Relaxed surfaces of Mn2GeNi5 (P4/mmm)

Miller indices refer to the conventional cell with roughly a = 3.7 Å, c = 6.8 Å. A slab's termination, or an adsorbate's site, needn't be the most stable one. Unless it was free, the lattice is the bulk crystal's, which may come from another functional.

A (112) slab with O added as an adsorbate (4 Ge, 8 Mn, 20 Ni and 1 O atoms, net moment 39.3 μB), relaxed in RPBE with the first 16 atoms held:
33
Lattice="5.3175 0 0 0 8.7419 0 0 0 20.6354" pbc="T T F"
Mn 2.659 7.186 5.745
Ge 0 7.168 5.753
Mn 0 2.747 5.934
Ni 1.336 0.56 5.99
Ni 3.982 0.56 5.99
Ni 2.659 2.728 6.034
Ni 1.342 4.976 5.996
Ni 3.975 4.976 5.996
Mn 2.659 1.125 8.044
Mn 0 5.514 7.989
Ge 2.659 5.53 8.007
Ni 1.323 7.651 7.954
Ni 3.994 7.651 7.954
Ni 0 1.128 8.053
Ni 1.328 3.334 8.061
Ni 3.99 3.334 8.061
Mn 0 8.242 10.007
Ni 2.659 8.22 10.027
Ni 1.35 6.067 10.073
Ni 3.967 6.067 10.073
Ni 1.331 1.705 10.199
Ni 3.987 1.705 10.199
Ge 0 3.868 10.233
Mn 2.659 3.852 10.193
Ni 0 5.777 12.125
Ni 1.281 7.931 12.096
Ni 4.036 7.931 12.096
Ge 2.659 1.146 12.236
Mn 0 1.359 12.343
Ni 1.301 3.632 12.329
Ni 4.016 3.632 12.329
Mn 2.659 5.845 12.314
O 2.659 2.7 13.358

A (112) slab with O added as an adsorbate (4 Ge, 8 Mn, 20 Ni and 1 O atoms, net moment 39.4 μB), relaxed in RPBE with the first 16 atoms held:
33
Lattice="5.3175 0 0 0 8.7419 0 0 0 20.6354" pbc="T T F"
Mn 2.659 7.186 5.745
Ge 0 7.168 5.753
Mn 0 2.747 5.934
Ni 1.336 0.56 5.99
Ni 3.982 0.56 5.99
Ni 2.659 2.728 6.034
Ni 1.342 4.976 5.996
Ni 3.975 4.976 5.996
Mn 2.659 1.125 8.044
Mn 0 5.514 7.989
Ge 2.659 5.53 8.007
Ni 1.323 7.651 7.954
Ni 3.994 7.651 7.954
Ni 0 1.128 8.053
Ni 1.328 3.334 8.061
Ni 3.99 3.334 8.061
Ge 0 3.84 10.099
Mn 2.659 3.896 10.114
Ni 1.328 6.052 10.059
Ni 3.99 6.052 10.059
Ni 2.659 8.249 10.107
Mn 0 8.267 10.1
Ni 1.358 1.732 10.238
Ni 3.959 1.732 10.238
Ni 1.288 4.395 12.127
Ni 4.03 4.395 12.127
Ni 0 6.595 12.084
Mn 2.659 6.549 12.178
Ni 1.274 8.712 12.259
Ni 4.044 8.712 12.259
Mn 0 2.181 12.355
Ge 2.659 2.405 12.398
O 2.659 0.776 13.363

A (112) slab (4 Ge, 8 Mn and 20 Ni atoms, net moment 38.7 μB), relaxed in RPBE with the first 16 atoms held:
32
Lattice="5.3175 0 0 0 8.7419 0 0 0 20.6354" pbc="T T F"
Mn 2.659 7.186 5.745
Ge 0 7.168 5.753
Mn 0 2.747 5.934
Ni 1.336 0.56 5.99
Ni 3.982 0.56 5.99
Ni 2.659 2.728 6.034
Ni 1.342 4.976 5.996
Ni 3.975 4.976 5.996
Mn 2.659 1.125 8.044
Mn 0 5.514 7.989
Ge 2.659 5.53 8.007
Ni 1.323 7.651 7.954
Ni 3.994 7.651 7.954
Ni 0 1.128 8.053
Ni 1.328 3.334 8.061
Ni 3.99 3.334 8.061
Ge 0 3.861 10.128
Mn 2.659 3.879 10.147
Ni 1.331 6.059 10.074
Ni 3.986 6.059 10.074
Mn 0 8.268 10.094
Ni 2.659 8.266 10.082
Ni 1.336 1.741 10.182
Ni 3.982 1.741 10.182
Ni 1.324 0.09 12.147
Ni 3.993 0.09 12.147
Ni 1.316 4.416 12.139
Ni 4.001 4.416 12.139
Ni 0 6.665 12.103
Mn 2.659 6.645 12.2
Mn 0 2.205 12.392
Ge 2.659 2.224 12.388
